Relaxed structures from a DFT study of gaseous SiF(NCO); name: fluoro(isocyanato)silicon

They can include metastable forms and fragments. An ion may have rearranged or come apart. Learned potentials proposed many of the starting structures.

The neutral form of SiF(NCO) (1 C, 1 F, 1 N, 1 O and 1 Si atoms, singlet), relaxed in ωB97X-D3(BJ):
5
pbc="F F F"
Si 0.166 0.133 1.559
F 1.343 1.22 1.699
O -1.051 -0.951 -1.999
C -0.52 -0.467 -1.087
N 0.061 0.064 -0.171

The cation of SiF(NCO) (1 C, 1 F, 1 N, 1 O and 1 Si atoms, charge +1, doublet), relaxed in ωB97X-D3(BJ):
5
pbc="F F F"
Si 0.247 0.251 1.397
F 1.332 1.237 1.895
O -1.086 -1.022 -1.979
C -0.554 -0.521 -1.109
N 0.06 0.055 -0.204

The anion of SiF(NCO) (1 C, 1 F, 1 N, 1 O and 1 Si atoms, charge -1, doublet), relaxed in ωB97X-D3(BJ):
5
pbc="F F F"
Si 0.094 0.062 1.724
F 1.304 1.23 1.728
O -0.871 -0.805 -2.206
C -0.471 -0.436 -1.143
N -0.056 -0.052 -0.102
